Relaxed structures from a DFT study of BC adsorbed on Si-terminated NbSi2(10-12)

They can include metastable forms and reference structures, such as a clean host or a free molecule. Learned potentials proposed many of the starting structures, and made any amorphous part.

A slab (BCNb27Si60), relaxed in rev-vdW-DF2 with the first 45 atoms held:
89
Lattice="14.3393 0 0 -4.658 10.7008 0 0 0 22.5" pbc="T T F"
Si 10.837 1.617 6
Si 6.56 2.243 6.037
Si -0.275 5.184 6
Si 9.787 5.81 6.037
Si 2.952 8.751 6
Si -1.325 9.377 6.037
Si 13.782 0.504 6.487
Si 2.67 4.071 6.487
Si 5.897 7.638 6.487
Nb 8.364 0.541 6.881
Si 4.105 1.081 6.863
Nb 11.592 4.108 6.881
Si 7.332 4.648 6.863
Nb 0.479 7.674 6.881
Si 10.559 8.215 6.863
Nb 0.284 2.986 7.313
Nb 3.511 6.553 7.313
Nb 6.738 10.12 7.313
Nb 1.702 0.082 7.744
Nb 4.929 3.648 7.744
Nb 8.156 7.215 7.744
Si 9.119 3.031 7.763
Si -1.993 6.598 7.763
Si 1.234 10.165 7.763
Si 12.238 1.901 8.138
Si 1.126 5.468 8.138
Si 4.353 9.035 8.138
Si 6.803 2.023 8.588
Si 2.526 2.649 8.626
Si 10.03 5.59 8.588
Si 5.753 6.216 8.626
Si -1.082 9.157 8.588
Si 8.981 9.783 8.626
Si 9.748 0.911 9.076
Si -1.364 4.478 9.076
Si 1.863 8.045 9.076
Nb 4.331 0.947 9.47
Si 0.071 1.487 9.451
Nb 7.558 4.514 9.47
Si 3.298 5.054 9.451
Nb 10.785 8.081 9.47
Si 6.525 8.621 9.451
Nb 10.589 3.393 9.901
Nb -0.523 6.96 9.901
Nb 2.704 10.526 9.901
Nb 11.998 0.492 10.306
Si 5.101 3.43 10.324
Nb 0.893 4.059 10.312
Si 8.318 6.992 10.322
Nb 4.128 7.635 10.309
Si -2.8 10.565 10.336
Si 8.215 2.299 10.713
Si 11.446 5.857 10.724
Si 0.35 9.421 10.712
Si 2.754 2.455 11.157
Si 12.818 3.067 11.238
Si 5.969 5.998 11.245
Si 1.722 6.628 11.162
Si 4.952 10.195 11.158
Si 9.185 9.576 11.278
Si 8.95 4.879 11.726
Si -2.184 8.488 11.72
Si 5.659 1.319 11.751
Nb 0.3 1.378 11.96
Nb 3.551 4.972 12.024
Nb 6.757 8.517 12.05
Si 10.418 1.895 12.171
Si -0.689 5.478 12.205
Si 2.571 9.07 12.215
Nb 6.588 3.763 12.425
Nb 9.809 7.326 12.41
Nb 3.256 0.279 12.507
Nb 7.931 0.894 12.863
Nb 11.23 4.425 12.898
Si 4.392 7.489 12.934
Nb 0.079 8.029 12.878
Si 12.249 0.392 12.96
Si 1.268 4.142 12.971
Si 4.104 2.711 13.222
Si 7.421 6.202 13.207
Si -3.703 9.727 13.288
Si 8.93 3.282 13.622
Si 2.065 6.577 13.594
Si -2.189 6.865 13.624
Si 5.1 9.951 13.578
Si 1.009 10.419 13.633
B 1.855 1.674 13.708
Si 13.121 2.668 13.795
C 0.695 2.606 13.886

A slab (BCNb27Si60), relaxed in rev-vdW-DF2 with the first 45 atoms held:
89
Lattice="14.3393 0 0 -4.658 10.7008 0 0 0 22.5" pbc="T T F"
Si 10.837 1.617 6
Si 6.56 2.243 6.037
Si -0.275 5.184 6
Si 9.787 5.81 6.037
Si 2.952 8.751 6
Si -1.325 9.377 6.037
Si 13.782 0.504 6.487
Si 2.67 4.071 6.487
Si 5.897 7.638 6.487
Nb 8.364 0.541 6.881
Si 4.105 1.081 6.863
Nb 11.592 4.108 6.881
Si 7.332 4.648 6.863
Nb 0.479 7.674 6.881
Si 10.559 8.215 6.863
Nb 0.284 2.986 7.313
Nb 3.511 6.553 7.313
Nb 6.738 10.12 7.313
Nb 1.702 0.082 7.744
Nb 4.929 3.648 7.744
Nb 8.156 7.215 7.744
Si 9.119 3.031 7.763
Si -1.993 6.598 7.763
Si 1.234 10.165 7.763
Si 12.238 1.901 8.138
Si 1.126 5.468 8.138
Si 4.353 9.035 8.138
Si 6.803 2.023 8.588
Si 2.526 2.649 8.626
Si 10.03 5.59 8.588
Si 5.753 6.216 8.626
Si -1.082 9.157 8.588
Si 8.981 9.783 8.626
Si 9.748 0.911 9.076
Si -1.364 4.478 9.076
Si 1.863 8.045 9.076
Nb 4.331 0.947 9.47
Si 0.071 1.487 9.451
Nb 7.558 4.514 9.47
Si 3.298 5.054 9.451
Nb 10.785 8.081 9.47
Si 6.525 8.621 9.451
Nb 10.589 3.393 9.901
Nb -0.523 6.96 9.901
Nb 2.704 10.526 9.901
Si 5.083 3.425 10.329
Nb 0.893 4.053 10.31
Si 8.316 6.988 10.321
Nb 4.116 7.622 10.291
Si -2.775 10.57 10.324
Nb 12.01 0.482 10.361
Si 8.221 2.305 10.712
Si 11.462 5.856 10.704
Si 0.328 9.439 10.715
Si 9.26 9.594 11.143
Si 12.825 3.061 11.208
Si 1.723 6.627 11.171
Si 4.954 10.189 11.165
Si 2.747 2.438 11.251
Si 5.959 6.016 11.265
Si 5.695 1.327 11.711
Si 8.939 4.894 11.707
Si -2.201 8.464 11.751
Nb 0.329 1.402 12.006
Nb 3.544 4.954 12.044
Nb 6.786 8.495 12.073
Si 10.438 1.89 12.165
Si -0.644 5.456 12.203
Si 2.574 9.034 12.202
Nb 3.35 0.208 12.435
Nb 6.58 3.766 12.435
Nb 9.793 7.347 12.412
Nb 7.963 0.881 12.855
Nb 11.197 4.422 12.855
Si 4.364 7.388 12.914
Nb 0.072 8.018 12.86
Si 1.162 3.782 12.952
Si 12.422 0.129 13.074
Si 4.179 2.627 13.23
Si -3.854 9.838 13.265
Si 7.351 6.051 13.393
Si 12.725 2.47 13.606
Si 8.934 3.257 13.604
Si 1.696 6.166 13.562
Si -2.173 6.796 13.594
Si 4.967 9.787 13.57
Si 1.033 10.423 13.597
B 8.618 8.969 13.74
C 8.029 7.635 13.813

A slab (BCNb27Si60), relaxed in rev-vdW-DF2 with the first 45 atoms held:
89
Lattice="14.3393 0 0 -4.658 10.7008 0 0 0 22.5" pbc="T T F"
Si 10.837 1.617 6
Si 6.56 2.243 6.037
Si -0.275 5.184 6
Si 9.787 5.81 6.037
Si 2.952 8.751 6
Si -1.325 9.377 6.037
Si 13.782 0.504 6.487
Si 2.67 4.071 6.487
Si 5.897 7.638 6.487
Nb 8.364 0.541 6.881
Si 4.105 1.081 6.863
Nb 11.592 4.108 6.881
Si 7.332 4.648 6.863
Nb 0.479 7.674 6.881
Si 10.559 8.215 6.863
Nb 0.284 2.986 7.313
Nb 3.511 6.553 7.313
Nb 6.738 10.12 7.313
Nb 1.702 0.082 7.744
Nb 4.929 3.648 7.744
Nb 8.156 7.215 7.744
Si 9.119 3.031 7.763
Si -1.993 6.598 7.763
Si 1.234 10.165 7.763
Si 12.238 1.901 8.138
Si 1.126 5.468 8.138
Si 4.353 9.035 8.138
Si 6.803 2.023 8.588
Si 2.526 2.649 8.626
Si 10.03 5.59 8.588
Si 5.753 6.216 8.626
Si -1.082 9.157 8.588
Si 8.981 9.783 8.626
Si 9.748 0.911 9.076
Si -1.364 4.478 9.076
Si 1.863 8.045 9.076
Nb 4.331 0.947 9.47
Si 0.071 1.487 9.451
Nb 7.558 4.514 9.47
Si 3.298 5.054 9.451
Nb 10.785 8.081 9.47
Si 6.525 8.621 9.451
Nb 10.589 3.393 9.901
Nb -0.523 6.96 9.901
Nb 2.704 10.526 9.901
Nb 12.007 0.491 10.31
Si 5.081 3.434 10.339
Nb 0.885 4.065 10.302
Si 8.313 6.988 10.324
Nb 4.121 7.625 10.315
Si -2.811 10.558 10.31
Si 8.228 2.304 10.719
Si 11.448 5.869 10.713
Si 0.335 9.425 10.717
Si 2.73 2.445 11.244
Si 12.832 3.062 11.171
Si 5.953 5.988 11.231
Si 1.73 6.617 11.184
Si 4.954 10.183 11.187
Si 9.181 9.566 11.253
Si 5.729 1.299 11.593
Si 8.946 4.883 11.708
Si -2.173 8.466 11.713
Nb 0.317 1.384 12.027
Nb 6.768 8.514 12.029
Nb 3.553 4.922 12.054
Si 10.429 1.907 12.172
Si -0.648 5.487 12.222
Si 2.569 9.043 12.25
Nb 3.333 0.226 12.387
Nb 9.812 7.337 12.411
Nb 6.594 3.746 12.478
Si 12.24 0.258 12.945
Nb 7.97 0.874 12.864
Si 1.11 3.807 12.94
Nb 11.205 4.461 12.879
Nb 0.093 8.024 12.883
Si 4.384 7.329 12.956
Si 7.417 6.254 13.181
Si -3.692 9.78 13.204
Si 4.341 2.576 13.317
Si 12.865 2.631 13.57
Si 1.712 6.172 13.588
Si -2.187 6.884 13.614
Si 4.911 9.679 13.592
Si 0.935 10.594 13.622
Si 9.072 3.4 13.826
B 6.24 1.974 14.096
C 7.536 2.627 14.239

A slab (BCNb27Si60), relaxed in rev-vdW-DF2 with the first 45 atoms held:
89
Lattice="14.3393 0 0 -4.658 10.7008 0 0 0 22.5" pbc="T T F"
Si 10.837 1.617 6
Si 6.56 2.243 6.037
Si -0.275 5.184 6
Si 9.787 5.81 6.037
Si 2.952 8.751 6
Si -1.325 9.377 6.037
Si 13.782 0.504 6.487
Si 2.67 4.071 6.487
Si 5.897 7.638 6.487
Nb 8.364 0.541 6.881
Si 4.105 1.081 6.863
Nb 11.592 4.108 6.881
Si 7.332 4.648 6.863
Nb 0.479 7.674 6.881
Si 10.559 8.215 6.863
Nb 0.284 2.986 7.313
Nb 3.511 6.553 7.313
Nb 6.738 10.12 7.313
Nb 1.702 0.082 7.744
Nb 4.929 3.648 7.744
Nb 8.156 7.215 7.744
Si 9.119 3.031 7.763
Si -1.993 6.598 7.763
Si 1.234 10.165 7.763
Si 12.238 1.901 8.138
Si 1.126 5.468 8.138
Si 4.353 9.035 8.138
Si 6.803 2.023 8.588
Si 2.526 2.649 8.626
Si 10.03 5.59 8.588
Si 5.753 6.216 8.626
Si -1.082 9.157 8.588
Si 8.981 9.783 8.626
Si 9.748 0.911 9.076
Si -1.364 4.478 9.076
Si 1.863 8.045 9.076
Nb 4.331 0.947 9.47
Si 0.071 1.487 9.451
Nb 7.558 4.514 9.47
Si 3.298 5.054 9.451
Nb 10.785 8.081 9.47
Si 6.525 8.621 9.451
Nb 10.589 3.393 9.901
Nb -0.523 6.96 9.901
Nb 2.704 10.526 9.901
Nb 11.983 0.486 10.291
Si 5.091 3.419 10.326
Nb 0.898 4.052 10.342
Si 8.325 6.994 10.332
Nb 4.125 7.629 10.303
Si -2.779 10.567 10.329
Si 8.218 2.296 10.706
Si 11.458 5.873 10.742
Si 0.332 9.419 10.716
Si 2.776 2.447 11.178
Si 12.821 3.057 11.243
Si 5.964 5.997 11.238
Si 1.72 6.615 11.157
Si 4.944 10.183 11.159
Si 9.185 9.583 11.262
Si 5.684 1.303 11.717
Si 8.968 4.899 11.722
Si -2.224 8.524 11.777
Nb 0.291 1.366 11.922
Nb 3.557 4.97 12.039
Nb 6.754 8.517 12.044
Si 10.402 1.886 12.147
Si 2.567 9.052 12.22
Si -0.611 5.441 12.285
Nb 6.6 3.765 12.406
Nb 9.801 7.354 12.446
Nb 3.26 0.281 12.513
Si 12.207 0.316 12.926
Nb 7.946 0.885 12.858
Nb 11.235 4.412 12.893
Si 4.388 7.432 12.928
Nb 0.075 8.039 12.874
Si 1.295 3.902 13.058
Si 4.232 2.691 13.199
Si 7.411 6.203 13.202
Si -3.781 9.828 13.409
Si 8.937 3.281 13.609
Si 1.946 6.448 13.571
Si -2.176 6.828 13.603
Si 5.013 9.845 13.571
Si 1.011 10.431 13.632
C 1.481 0.899 13.776
Si 13.01 2.529 13.803
B 0.716 2.205 14.026

A slab (BCNb27Si60), relaxed in rev-vdW-DF2 with the first 45 atoms held:
89
Lattice="14.3393 0 0 -4.658 10.7008 0 0 0 22.5" pbc="T T F"
Si 10.837 1.617 6
Si 6.56 2.243 6.037
Si -0.275 5.184 6
Si 9.787 5.81 6.037
Si 2.952 8.751 6
Si -1.325 9.377 6.037
Si 13.782 0.504 6.487
Si 2.67 4.071 6.487
Si 5.897 7.638 6.487
Nb 8.364 0.541 6.881
Si 4.105 1.081 6.863
Nb 11.592 4.108 6.881
Si 7.332 4.648 6.863
Nb 0.479 7.674 6.881
Si 10.559 8.215 6.863
Nb 0.284 2.986 7.313
Nb 3.511 6.553 7.313
Nb 6.738 10.12 7.313
Nb 1.702 0.082 7.744
Nb 4.929 3.648 7.744
Nb 8.156 7.215 7.744
Si 9.119 3.031 7.763
Si -1.993 6.598 7.763
Si 1.234 10.165 7.763
Si 12.238 1.901 8.138
Si 1.126 5.468 8.138
Si 4.353 9.035 8.138
Si 6.803 2.023 8.588
Si 2.526 2.649 8.626
Si 10.03 5.59 8.588
Si 5.753 6.216 8.626
Si -1.082 9.157 8.588
Si 8.981 9.783 8.626
Si 9.748 0.911 9.076
Si -1.364 4.478 9.076
Si 1.863 8.045 9.076
Nb 4.331 0.947 9.47
Si 0.071 1.487 9.451
Nb 7.558 4.514 9.47
Si 3.298 5.054 9.451
Nb 10.785 8.081 9.47
Si 6.525 8.621 9.451
Nb 10.589 3.393 9.901
Nb -0.523 6.96 9.901
Nb 2.704 10.526 9.901
Nb 12.006 0.485 10.31
Si 5.088 3.421 10.321
Nb 0.89 4.055 10.291
Si 8.338 7.002 10.324
Si -2.801 10.559 10.329
Nb 4.125 7.616 10.361
Si 8.235 2.288 10.704
Si 11.441 5.872 10.714
Si 0.336 9.438 10.712
Si 6.033 6.026 11.142
Si 12.836 3.059 11.17
Si 1.728 6.623 11.167
Si 4.941 10.195 11.209
Si 2.731 2.449 11.267
Si 9.202 9.571 11.251
Si 5.713 1.326 11.706
Si 8.912 4.896 11.749
Si -2.19 8.461 11.711
Nb 0.317 1.387 12.046
Nb 6.784 8.535 12.006
Nb 3.558 4.927 12.073
Si 10.469 1.889 12.204
Si -0.652 5.468 12.201
Si 2.554 9.024 12.167
Nb 3.354 0.199 12.435
Nb 6.567 3.78 12.411
Nb 9.804 7.341 12.435
Nb 7.971 0.856 12.855
Si 1.132 3.82 12.912
Nb 11.185 4.452 12.859
Nb 0.077 8.014 12.855
Si 12.275 0.215 12.95
Si 4.542 7.261 13.073
Si -3.704 9.759 13.23
Si 7.259 6.27 13.263
Si 4.127 2.479 13.393
Si 12.807 2.6 13.562
Si 8.939 3.231 13.595
Si 1.734 6.212 13.571
Si -2.194 6.856 13.597
Si 4.838 9.603 13.607
Si 1.049 10.392 13.604
B 5.389 5.4 13.739
C 4.8 4.065 13.813
